Relaxed crystal structures

TlNO2 (P3121), relaxed in r2SCAN+rVV10:
{"group": "P3_121", "cell": {"a": 5.487, "c": 7.242}, "sites": [["Tl", "3a", 0.2911, 0, "1/3"], ["N", "3b", 0.3094, 0, "5/6"], ["O", "6c", 0.1247, 0.495, 0.0459]]}

TlReO4 (C2/m), relaxed in r2SCAN+rVV10:
{"group": "I2/m", "cell": {"a": 5.344, "b": 5.729, "c": 13.411, "beta": 88.99}, "sites": [["Re", "4i", 0.3043, 0, 0.1327], ["Tl", "4i", 0.2833, 0, 0.6191], ["O", "4i", 0.621, 0, 0.1597], ["O", "4i", 0.1296, 0, 0.2422], ["O", "8j", 0.2376, 0.2458, 0.0632]]}

TlReO4 (P-1), relaxed in r2SCAN+rVV10:
{"group": "P-1", "cell": {"a": 5.358, "b": 5.721, "c": 7.569, "alpha": 109.04, "beta": 110.58, "gamma": 89.52}, "sites": [["Re", "2i", 0.4344, 0.1293, 0.2613], ["Tl", "2i", 0.9093, 0.6123, 0.2433], ["O", "2i", 0.7758, 0.1109, 0.3178], ["O", "2i", 0.373, 0.2459, 0.4814], ["O", "2i", 0.3398, 0.3281, 0.1254], ["O", "2i", 0.2567, 0.8377, 0.1176]]}

TlCuO (I-4), relaxed in r2SCAN+rVV10:
{"group": "I-4", "cell": {"a": 8.542, "c": 5.969}, "sites": [["Cu", "8g", 0.1291, 0.1657, 0.0093], ["O", "8g", 0.2852, 0.0325, 0.0999], ["Tl", "8g", 0.5023, 0.2138, -0.0062]]}

TlHgO (C2/m), relaxed in r2SCAN+rVV10:
{"group": "C2/m", "cell": {"a": 17.779, "b": 3.594, "c": 5.258, "beta": 124.7}, "sites": [["Hg", "4i", 0.0645, 0, 0.9593], ["O", "4i", 0.1652, 0, 0.8835], ["Tl", "4i", 0.3142, 0, 0.3746]]}

Tl4Hg3O4 (P2/m), relaxed in r2SCAN+rVV10:
{"group": "P2/m", "cell": {"a": 15.154, "b": 3.602, "c": 5.3, "beta": 121.88}, "sites": [["Hg", "1a", 0, 0, 0], ["Hg", "2n", 0.4261, 0.5, 0.0498], ["O", "2m", 0.1219, 0, 0.9531], ["O", "2n", 0.3106, 0.5, 0.1401], ["Tl", "2m", 0.29, 0, 0.407], ["Tl", "2n", 0.142, 0.5, 0.6797]]}

Tl4Hg3O4 (P2/m), relaxed in r2SCAN:
{"group": "P2/m", "cell": {"a": 15.222, "b": 3.663, "c": 5.444, "beta": 120.7}, "sites": [["Hg", "1a", 0, 0, 0], ["Hg", "2n", 0.4244, 0.5, 0.0417], ["O", "2m", 0.1219, 0, 0.9567], ["O", "2n", 0.3082, 0.5, 0.1256], ["Tl", "2m", 0.2883, 0, 0.3887], ["Tl", "2n", 0.142, 0.5, 0.6887]]}
